Relaxed structures: P21 HfZrO4(001) [ferroelectric hafnia (100)] on P-3m1 La2O2Se(0001)

3 cells of HfZrO4(001) on 5 of La2O2Se(0001), with [110] along [1-100]; the film is strained by −1.2% and −4.9% in the plane and +2.5% along its normal. The learned potential PET-MAD placed the film on the substrate, for up to three pairs of terminations. DFT then relaxed up to 6 Å on each side of the interface, with the rest of the substrate held and the rest of the film rigid, and the same atoms of each slab alone.

The interface (24 Hf, 30 La, 126 O, 15 Se and 24 Zr atoms), relaxed in r2SCAN+rVV10:
219
Lattice="0 7.0564 0 -10.185 -3.5282 0 0 0 56" pbc="T T F"
O -6.113 -1.178 6.952
O -8.15 2.351 6.952
O -4.076 2.351 6.952
O -0.002 2.351 6.952
O -2.039 5.879 6.952
La -8.151 -2.352 7.497
La -6.114 1.176 7.497
La -2.04 1.176 7.497
La -4.077 4.704 7.497
La -0.003 4.704 7.497
Se -8.149 0.003 9.577
Se -4.075 0.003 9.577
Se -0.001 0.003 9.577
Se -6.112 3.531 9.577
Se -2.038 3.531 9.577
La -6.111 -1.176 11.65
La -8.148 2.352 11.65
La -4.074 2.352 11.65
La 0 2.352 11.65
La -2.037 5.88 11.65
O -8.148 -2.352 12.28
O -6.111 1.176 12.28
O -2.037 1.176 12.28
O -4.074 4.704 12.28
O 0 4.704 12.28
O -6.111 -1.176 14.05
O -8.148 2.352 14.05
O -4.074 2.352 14.05
O 0 2.352 14.05
O -2.037 5.88 14.05
La -8.148 -2.352 14.681
La -6.111 1.176 14.681
La -2.037 1.176 14.681
La -4.074 4.704 14.681
La 0 4.704 14.681
Se -8.148 0 16.742
Se -4.074 0 16.742
Se 0 0 16.742
Se -6.111 3.528 16.742
Se -2.037 3.528 16.742
La -6.111 -1.176 18.803
La -8.148 2.352 18.803
La -4.074 2.352 18.803
La 0 2.352 18.803
La -2.037 5.88 18.803
O -8.148 -2.352 19.433
O -6.111 1.176 19.433
O -2.037 1.176 19.433
O -4.074 4.704 19.433
O 0 4.704 19.433
O -6.111 -1.176 21.203
O -8.148 2.352 21.203
O -4.074 2.352 21.203
O 0 2.352 21.203
O -2.037 5.88 21.203
La -8.152 -2.357 21.834
La -6.1 1.176 21.825
La -2.04 1.181 21.835
La -4.077 4.7 21.836
La -0.008 4.71 21.839
Se -8.084 -0.001 23.846
Se -4.064 0.036 23.907
Se -0.052 0.096 23.912
Se -6.091 3.457 23.916
Se -2.098 3.476 23.896
La -6.072 -1.252 25.878
La -10.093 -0.944 25.915
La -8.214 2.357 25.905
La -2.138 5.808 25.923
O -0.057 4.793 26.117
La -4.056 2.337 26.171
O -8.206 -2.325 26.544
O -4.018 4.614 26.555
O -6.107 0.929 26.81
O -3.428 0.328 27.627
O -1.774 2.482 27.664
O -9.045 -0.336 28.045
O -8.384 2.796 28.186
O -1.286 5.938 28.25
O -6.242 -1.409 28.255
O -4.796 2.563 28.374
Zr -8.338 -2.238 28.691
Zr -5.22 0.503 28.754
Zr -1.695 4.075 28.948
Zr -1.942 0.669 29.131
Zr -8.602 1.151 29.314
Zr -5.216 4.197 29.365
O -10.14 -2.296 29.588
O -3.337 4.874 29.711
O -6.679 1.316 29.874
O -3.719 0.812 30.293
O -7.084 4.25 30.325
O -0.275 4.353 30.341
O -1.938 2.503 30.482
O -5.323 -1.01 30.614
O -8.402 -0.587 30.814
O -8.713 2.478 30.839
O -1.655 -0.396 31.001
O -5.005 3.155 31.16
Hf -0.116 2.427 31.497
Hf -3.551 -1.038 31.605
Hf -6.918 2.473 31.693
Hf -6.846 -1.229 31.953
Hf -3.398 2.292 31.952
Hf -0.106 5.842 32
O -2.772 4.335 32.404
O -9.644 -2.716 32.45
O -6.272 0.755 32.482
O -10.12 0.425 32.964
O -3.357 0.466 33.011
O -6.756 4.014 33.043
O -5.037 -1.309 33.219
O -1.663 2.226 33.199
O -8.465 2.244 33.294
O -7.895 -0.971 33.793
O -4.5 2.557 33.793
O -1.105 6.086 33.793
Zr -5.156 0.53 34.286
Zr -8.551 4.059 34.286
Zr -1.761 4.059 34.286
Zr -8.664 0.686 34.649
Zr -1.874 0.686 34.649
Zr -5.269 4.214 34.649
O -10.127 -2.141 35.167
O -6.733 1.388 35.167
O -3.337 4.916 35.167
O -3.684 0.776 35.76
O -7.079 4.304 35.76
O -0.289 4.304 35.76
O -5.379 -0.99 35.904
O -8.774 2.538 35.904
O -1.984 2.538 35.904
O -8.432 -0.411 36.476
O -1.642 -0.41 36.476
O -5.037 3.118 36.476
Hf -3.567 -1.07 36.988
Hf -6.962 2.458 36.988
Hf -0.172 2.458 36.988
Hf -6.841 -1.233 37.352
Hf -3.446 2.295 37.352
Hf -0.051 5.823 37.352
O -9.613 -2.741 37.83
O -6.218 0.787 37.83
O -2.823 4.315 37.83
O -10.154 0.459 38.412
O -3.364 0.459 38.412
O -6.759 3.987 38.412
O -5.058 -1.307 38.578
O -8.453 2.221 38.578
O -1.663 2.221 38.578
O -7.894 -0.972 39.172
O -4.499 2.557 39.172
O -1.104 6.085 39.172
Zr -5.155 0.53 39.664
Zr -8.55 4.058 39.664
Zr -1.76 4.058 39.664
Zr -8.664 0.685 40.027
Zr -1.874 0.685 40.027
Zr -5.269 4.214 40.027
O -10.127 -2.141 40.546
O -6.732 1.387 40.546
O -3.337 4.915 40.546
O -3.683 0.775 41.139
O -7.078 4.303 41.139
O -0.288 4.303 41.139
O -5.379 -0.991 41.282
O -8.774 2.537 41.282
O -1.984 2.538 41.282
O -8.431 -0.411 41.854
O -1.641 -0.411 41.854
O -5.036 3.117 41.854
Hf -3.566 -1.071 42.366
Hf -6.961 2.457 42.366
Hf -0.171 2.457 42.366
Hf -6.841 -1.234 42.731
Hf -3.446 2.294 42.731
Hf -0.051 5.822 42.731
O -9.613 -2.742 43.209
O -6.218 0.786 43.209
O -2.823 4.314 43.209
O -10.144 0.463 43.75
O -3.354 0.463 43.75
O -6.749 3.991 43.75
O -5.06 -1.293 44.025
O -8.455 2.235 44.025
O -1.665 2.235 44.025
O -7.934 -1.001 44.535
O -4.539 2.527 44.535
O -1.144 6.056 44.535
Zr -5.148 0.555 45.063
Zr -8.543 4.083 45.063
Zr -1.753 4.083 45.063
Zr -8.644 0.665 45.401
Zr -1.854 0.665 45.401
Zr -5.249 4.193 45.401
O -10.155 -2.288 46.013
O -6.76 1.24 46.013
O -3.365 4.768 46.013
O -3.622 0.68 46.395
O -7.017 4.209 46.395
O -0.227 4.209 46.395
O -5.343 -1.047 46.907
O -8.738 2.481 46.907
O -1.948 2.481 46.907
O -8.454 -0.663 47.187
O -5.059 2.865 47.187
O -1.663 6.394 47.187
Hf -3.501 -1.024 47.861
Hf -6.896 2.504 47.861
Hf -0.106 2.504 47.861
Hf -6.862 -1.128 48.166
Hf -3.467 2.4 48.166
Hf -0.072 5.928 48.166
O -10.145 -2.762 48.851
O -6.75 0.766 48.851
O -3.355 4.294 48.851
O -3.541 0.616 49.038
O -6.936 4.144 49.038
O -0.146 4.144 49.038

The strained slab of P21 HfZrO4(001) [ferroelectric hafnia (100)] alone (24 Hf, 96 O and 24 Zr atoms), relaxed in r2SCAN+rVV10:
144
Lattice="0 7.0564 0 -10.185 -3.5282 0 0 0 34.56" pbc="T T F"
O -1.76 2.262 6.716
O -8.249 3.633 6.841
O -9.028 0.067 6.93
O -5.126 2.409 6.876
O -6.134 -1.227 7.018
O -0.856 5.841 7.145
Zr -5.405 0.578 7.746
Zr -8.949 1.945 7.65
Zr -8.238 -1.616 7.756
Zr -1.601 3.908 7.782
Zr -1.592 0.631 7.87
Zr -5.306 4.046 7.928
O -3.393 4.656 8.317
O -3.522 0.423 8.429
O -7.036 1.346 8.519
O -10.033 -2.159 8.552
O -6.932 4.321 9.183
O -0.302 4.308 9.267
O -1.976 2.379 9.373
O -5.321 -0.828 9.461
O -8.824 2.662 9.53
O -5.021 2.748 9.657
O -8.386 -0.683 9.759
O -1.605 -0.412 9.801
Hf -3.491 -0.999 10.25
Hf -7.013 2.442 10.387
Hf -0.117 2.426 10.39
Hf -6.794 -1.239 10.819
Hf -3.43 2.416 10.806
Hf -0.089 5.793 10.824
O -2.852 4.367 11.175
O -9.705 -2.74 11.349
O -6.32 0.795 11.309
O -3.4 0.505 11.653
O -6.727 3.955 11.821
O -10.14 0.417 11.857
O -5.02 -1.297 12.059
O -8.479 2.232 12.052
O -1.702 2.256 12.063
O -7.903 -0.968 12.604
O -4.508 2.561 12.604
O -1.113 6.089 12.604
Zr -5.164 0.534 13.097
Zr -8.559 4.062 13.097
Zr -1.769 4.062 13.097
Zr -8.673 0.689 13.46
Zr -1.883 0.689 13.46
Zr -5.278 4.218 13.46
O -10.136 -2.137 13.978
O -6.741 1.391 13.978
O -3.346 4.919 13.978
O -3.693 0.779 14.572
O -7.088 4.307 14.572
O -0.298 4.307 14.572
O -5.388 -0.987 14.715
O -8.783 2.541 14.715
O -1.993 2.541 14.715
O -8.441 -0.407 15.287
O -1.651 -0.407 15.287
O -5.046 3.121 15.287
Hf -3.575 -1.067 15.799
Hf -6.971 2.461 15.799
Hf -0.181 2.461 15.799
Hf -6.85 -1.23 16.163
Hf -3.455 2.298 16.163
Hf -0.06 5.826 16.163
O -9.622 -2.738 16.642
O -6.227 0.79 16.642
O -2.832 4.318 16.642
O -10.163 0.462 17.224
O -3.373 0.462 17.224
O -6.768 3.99 17.224
O -5.066 -1.304 17.389
O -8.461 2.224 17.389
O -1.671 2.224 17.389
O -7.903 -0.969 17.983
O -4.508 2.56 17.983
O -1.113 6.088 17.983
Zr -5.164 0.533 18.476
Zr -8.559 4.061 18.476
Zr -1.769 4.061 18.476
Zr -8.672 0.689 18.839
Zr -1.882 0.689 18.839
Zr -5.277 4.217 18.839
O -10.136 -2.138 19.357
O -6.741 1.39 19.357
O -3.346 4.918 19.357
O -3.692 0.778 19.95
O -7.087 4.306 19.95
O -0.297 4.306 19.95
O -5.387 -0.988 20.093
O -8.782 2.541 20.093
O -1.992 2.541 20.093
O -8.44 -0.408 20.666
O -1.65 -0.408 20.666
O -5.045 3.12 20.666
Hf -3.575 -1.068 21.178
Hf -6.97 2.46 21.178
Hf -0.18 2.46 21.178
Hf -6.849 -1.231 21.542
Hf -3.454 2.297 21.542
Hf -0.059 5.826 21.542
O -9.621 -2.739 22.02
O -6.226 0.789 22.02
O -2.831 4.317 22.02
O -10.152 0.466 22.561
O -3.362 0.466 22.561
O -6.757 3.994 22.561
O -5.069 -1.29 22.836
O -8.464 2.238 22.836
O -1.674 2.238 22.836
O -7.942 -0.998 23.346
O -4.547 2.531 23.346
O -1.152 6.059 23.346
Zr -5.157 0.558 23.874
Zr -8.552 4.086 23.874
Zr -1.762 4.086 23.874
Zr -8.652 0.668 24.213
Zr -1.862 0.668 24.213
Zr -5.257 4.196 24.213
O -10.164 -2.285 24.825
O -6.769 1.243 24.825
O -3.374 4.771 24.825
O -3.631 0.683 25.207
O -7.026 4.212 25.207
O -0.236 4.212 25.207
O -5.351 -1.044 25.718
O -8.746 2.484 25.718
O -1.956 2.484 25.718
O -8.462 -0.66 25.999
O -5.067 2.869 25.999
O -1.672 6.397 25.999
Hf -3.51 -1.021 26.672
Hf -6.905 2.507 26.672
Hf -0.115 2.507 26.672
Hf -6.871 -1.125 26.977
Hf -3.476 2.403 26.977
Hf -0.081 5.931 26.977
O -10.154 -2.759 27.663
O -6.759 0.769 27.663
O -3.364 4.297 27.663
O -3.55 0.619 27.85
O -6.945 4.147 27.85
O -0.155 4.147 27.85

The interface (24 Hf, 30 La, 126 O, 15 Se and 24 Zr atoms), relaxed in r2SCAN+rVV10:
219
Lattice="0 7.0564 0 -10.185 -3.5282 0 0 0 56" pbc="T T F"
O -6.113 -1.178 6.859
O -8.15 2.351 6.859
O -4.076 2.351 6.859
O -0.002 2.351 6.859
O -2.039 5.879 6.859
La -8.151 -2.352 7.403
La -6.114 1.176 7.403
La -2.04 1.176 7.403
La -4.077 4.704 7.403
La -0.003 4.704 7.403
Se -8.149 0.003 9.484
Se -4.075 0.003 9.484
Se -0.001 0.003 9.484
Se -6.112 3.531 9.484
Se -2.038 3.531 9.484
La -6.111 -1.176 11.557
La -8.148 2.352 11.557
La -4.074 2.352 11.557
La 0 2.352 11.557
La -2.037 5.88 11.557
O -8.148 -2.352 12.187
O -6.111 1.176 12.187
O -2.037 1.176 12.187
O -4.074 4.704 12.187
O 0 4.704 12.187
O -6.111 -1.176 13.957
O -8.148 2.352 13.957
O -4.074 2.352 13.957
O 0 2.352 13.957
O -2.037 5.88 13.957
La -8.148 -2.352 14.587
La -6.111 1.176 14.587
La -2.037 1.176 14.587
La -4.074 4.704 14.587
La 0 4.704 14.587
Se -8.148 0 16.648
Se -4.074 0 16.648
Se 0 0 16.648
Se -6.111 3.528 16.648
Se -2.037 3.528 16.648
La -6.111 -1.176 18.71
La -8.148 2.352 18.71
La -4.074 2.352 18.71
La 0 2.352 18.71
La -2.037 5.88 18.71
O -8.148 -2.352 19.34
O -6.111 1.176 19.34
O -2.037 1.176 19.34
O -4.074 4.704 19.34
O 0 4.704 19.34
O -6.111 -1.176 21.11
O -8.148 2.352 21.11
O -4.074 2.352 21.11
O 0 2.352 21.11
O -2.037 5.88 21.11
La -8.161 -2.362 21.735
La -6.112 1.169 21.728
La -4.058 4.716 21.737
La -0.009 4.703 21.745
La -2.037 1.181 21.757
Se -4.094 0.031 23.696
Se -6.106 3.577 23.7
Se -8.286 -0.077 23.868
Se -10.162 3.389 23.894
Se -1.941 3.604 23.884
La -6.252 -1.161 25.832
La -7.777 2.244 25.779
La -4.032 2.522 25.794
La -2.406 6.053 25.916
La -0.062 1.929 26.061
O -5.815 1.155 26.151
O -2.187 1.225 26.229
O -4.327 4.9 26.192
O -8.266 -2.655 26.772
O -8.64 1.611 27.835
O -0.315 0.146 27.964
O -6.727 -0.404 28.111
O -3.253 3.363 28.117
O -10.174 -0.513 28.245
O -6.48 3.256 28.243
O -3.311 -0.436 28.277
Hf -8.531 3.511 28.714
Hf -5.1 -0.089 29.134
Hf -8.403 0.136 29.238
Hf -1.654 3.421 29.242
Hf -1.672 -0.002 29.383
Hf -4.943 3.504 29.359
O -8.038 -1.939 29.878
O -4.535 1.619 29.891
O -1.165 5.192 29.854
O -4.974 -1.691 30.298
O -1.643 1.807 30.388
O -8.331 1.961 30.382
O -10.143 -3.416 30.695
O -6.692 0.114 30.662
O -3.234 3.635 30.766
O -9.705 -0.136 31.011
O -2.904 -0.184 31.157
O -6.076 3.343 31.184
Zr -6.803 -1.748 31.613
Zr -10.132 1.862 31.685
Zr -3.396 1.812 31.759
Zr -6.903 1.689 32.035
Zr -0.059 1.688 32.022
Zr -3.495 5.198 32.09
O -8.354 -2.524 32.58
O -4.986 1.002 32.593
O -1.557 4.575 32.6
O -8.704 1.589 33.141
O -1.885 1.592 33.126
O -5.312 5.125 33.128
O -7.011 -0.174 33.313
O -0.199 6.904 33.338
O -3.599 3.346 33.355
O -10.054 -0.746 33.883
O -3.264 -0.746 33.883
O -6.659 2.782 33.883
Hf -5.189 -0.086 34.395
Hf -8.584 3.442 34.395
Hf -1.794 3.442 34.395
Hf -8.463 0.077 34.76
Hf -1.673 0.077 34.76
Hf -5.068 3.605 34.76
O -7.84 -1.943 35.238
O -4.445 1.585 35.238
O -1.05 5.113 35.238
O -4.986 -1.615 35.82
O -8.381 1.913 35.82
O -1.591 1.913 35.82
O -10.074 -3.377 35.985
O -6.679 0.151 35.985
O -3.284 3.679 35.985
O -9.516 -0.185 36.579
O -2.726 -0.185 36.579
O -6.121 3.343 36.579
Zr -6.777 -1.686 37.072
Zr -10.172 1.842 37.072
Zr -3.382 1.842 37.072
Zr -6.891 1.686 37.435
Zr -0.101 1.686 37.435
Zr -3.495 5.215 37.435
O -8.354 -2.543 37.953
O -4.959 0.985 37.953
O -1.564 4.513 37.953
O -8.7 1.597 38.546
O -1.91 1.597 38.546
O -5.305 5.125 38.546
O -7 -0.166 38.69
O -3.606 3.362 38.69
O -0.21 6.891 38.69
O -10.053 -0.745 39.262
O -3.263 -0.745 39.262
O -6.658 2.783 39.262
Hf -5.188 -0.085 39.774
Hf -8.583 3.443 39.774
Hf -1.793 3.443 39.774
Hf -8.463 0.077 40.138
Hf -1.673 0.077 40.138
Hf -5.067 3.606 40.138
O -7.84 -1.943 40.617
O -4.444 1.586 40.617
O -1.05 5.114 40.617
O -4.985 -1.614 41.198
O -8.38 1.914 41.198
O -1.59 1.914 41.198
O -10.074 -3.377 41.364
O -6.679 0.152 41.364
O -3.284 3.68 41.364
O -9.515 -0.184 41.958
O -2.725 -0.184 41.958
O -6.12 3.344 41.958
Zr -6.776 -1.685 42.45
Zr -10.171 1.843 42.45
Zr -3.381 1.843 42.45
Zr -6.89 1.687 42.813
Zr -0.1 1.687 42.813
Zr -3.495 5.215 42.813
O -8.353 -2.543 43.332
O -4.958 0.986 43.332
O -1.563 4.514 43.332
O -8.69 1.591 43.879
O -1.9 1.591 43.879
O -5.295 5.12 43.879
O -6.985 -0.168 44.137
O -3.59 3.36 44.137
O -0.195 6.888 44.137
O -10.067 -0.68 44.603
O -3.277 -0.68 44.603
O -6.672 2.848 44.603
Hf -5.171 -0.106 45.177
Hf -8.566 3.422 45.177
Hf -1.776 3.422 45.177
Hf -8.468 0.034 45.525
Hf -1.678 0.034 45.525
Hf -5.073 3.562 45.525
O -8.039 -1.934 46.103
O -4.644 1.595 46.103
O -1.249 5.123 46.103
O -5 -1.679 46.468
O -8.396 1.849 46.468
O -1.606 1.849 46.468
O -10.128 -3.482 46.957
O -6.733 0.047 46.957
O -3.338 3.575 46.957
O -9.748 -0.117 47.282
O -2.958 -0.117 47.282
O -6.353 3.412 47.282
Zr -6.737 -1.792 47.957
Zr -10.132 1.736 47.957
Zr -3.342 1.736 47.957
Zr -6.826 1.702 48.131
Zr -0.036 1.702 48.131
Zr -3.431 5.231 48.131
O -8.417 -1.961 48.989
O -5.022 1.567 48.989
O -1.627 5.096 48.989
O -5.108 -1.74 49.146
O -8.503 1.788 49.146
O -1.713 1.788 49.146

The strained slab of P21 HfZrO4(001) [ferroelectric hafnia (100)] alone (24 Hf, 96 O and 24 Zr atoms), relaxed in r2SCAN+rVV10:
144
Lattice="0 7.0564 0 -10.185 -3.5282 0 0 0 34.56" pbc="T T F"
O -6.831 0.012 6.75
O -0.041 0.012 6.75
O -3.436 3.54 6.75
O -10.124 -0.195 6.932
O -3.334 -0.195 6.932
O -6.729 3.333 6.932
Hf -5.147 -0.062 7.737
Hf -8.543 3.466 7.737
Hf -1.752 3.466 7.737
Hf -8.437 -0.039 7.932
Hf -1.647 -0.039 7.932
Hf -5.042 3.489 7.932
O -8.095 -1.898 8.598
O -4.7 1.63 8.598
O -1.305 5.159 8.598
O -5.039 -1.711 8.883
O -8.434 1.817 8.883
O -1.644 1.817 8.883
O -10.11 -3.459 9.402
O -6.715 0.069 9.402
O -3.32 3.598 9.402
O -9.681 -0.173 9.794
O -2.891 -0.173 9.794
O -6.286 3.355 9.794
Zr -6.785 -1.738 10.364
Zr -10.18 1.79 10.364
Zr -3.39 1.79 10.364
Zr -6.871 1.659 10.7
Zr -0.081 1.659 10.7
Zr -3.476 5.187 10.7
O -8.374 -2.504 11.277
O -4.979 1.024 11.277
O -1.584 4.553 11.277
O -8.682 1.582 11.771
O -1.892 1.582 11.771
O -5.287 5.11 11.771
O -6.997 -0.194 12.019
O -3.602 3.334 12.019
O -0.207 6.862 12.019
O -10.056 -0.765 12.554
O -3.266 -0.765 12.554
O -6.661 2.763 12.554
Hf -5.19 -0.106 13.066
Hf -8.585 3.423 13.066
Hf -1.795 3.423 13.066
Hf -8.465 0.057 13.43
Hf -1.675 0.057 13.43
Hf -5.07 3.585 13.43
O -7.842 -1.963 13.909
O -4.447 1.565 13.909
O -1.052 5.094 13.909
O -4.988 -1.635 14.491
O -8.383 1.894 14.491
O -1.593 1.894 14.491
O -10.076 -3.397 14.656
O -6.681 0.131 14.656
O -3.286 3.66 14.656
O -9.517 -0.204 15.25
O -2.727 -0.204 15.25
O -6.122 3.324 15.25
Zr -6.778 -1.706 15.743
Zr -10.173 1.823 15.743
Zr -3.383 1.823 15.743
Zr -6.892 1.667 16.106
Zr -0.102 1.667 16.106
Zr -3.497 5.195 16.106
O -8.355 -2.563 16.624
O -4.96 0.965 16.624
O -1.565 4.494 16.624
O -8.702 1.577 17.217
O -1.912 1.577 17.217
O -5.307 5.106 17.217
O -7.002 -0.185 17.361
O -3.607 3.343 17.361
O -0.212 6.871 17.361
O -10.055 -0.764 17.932
O -3.265 -0.765 17.932
O -6.66 2.764 17.932
Hf -5.189 -0.105 18.445
Hf -8.585 3.423 18.445
Hf -1.794 3.423 18.445
Hf -8.464 0.058 18.809
Hf -1.674 0.058 18.809
Hf -5.069 3.586 18.809
O -7.841 -1.962 19.287
O -4.446 1.566 19.287
O -1.051 5.094 19.287
O -4.987 -1.634 19.869
O -8.382 1.894 19.869
O -1.592 1.895 19.869
O -10.075 -3.396 20.035
O -6.68 0.132 20.035
O -3.285 3.66 20.035
O -9.517 -0.204 20.629
O -2.727 -0.204 20.629
O -6.122 3.325 20.629
Zr -6.778 -1.705 21.121
Zr -10.173 1.823 21.121
Zr -3.383 1.823 21.121
Zr -6.891 1.668 21.484
Zr -0.101 1.668 21.484
Zr -3.496 5.196 21.484
O -8.355 -2.562 22.002
O -4.96 0.966 22.002
O -1.565 4.495 22.002
O -8.691 1.572 22.55
O -1.901 1.572 22.55
O -5.296 5.1 22.55
O -6.986 -0.188 22.808
O -3.591 3.341 22.808
O -0.196 6.869 22.808
O -10.069 -0.699 23.274
O -3.279 -0.699 23.274
O -6.674 2.829 23.274
Hf -5.173 -0.126 23.848
Hf -8.568 3.402 23.848
Hf -1.778 3.402 23.848
Hf -8.47 0.015 24.196
Hf -1.68 0.015 24.196
Hf -5.075 3.543 24.196
O -8.041 -1.953 24.774
O -4.646 1.575 24.774
O -1.251 5.103 24.774
O -5.002 -1.699 25.139
O -8.397 1.829 25.139
O -1.607 1.829 25.139
O -10.13 -3.501 25.628
O -6.734 0.027 25.628
O -3.34 3.555 25.628
O -9.75 -0.136 25.953
O -2.96 -0.136 25.953
O -6.355 3.392 25.953
Zr -6.739 -1.811 26.628
Zr -10.134 1.717 26.628
Zr -3.344 1.717 26.628
Zr -6.828 1.683 26.802
Zr -0.037 1.683 26.802
Zr -3.433 5.211 26.802
O -8.419 -1.98 27.66
O -5.024 1.548 27.66
O -1.629 5.076 27.66
O -5.11 -1.76 27.816
O -8.505 1.769 27.816
O -1.715 1.769 27.816
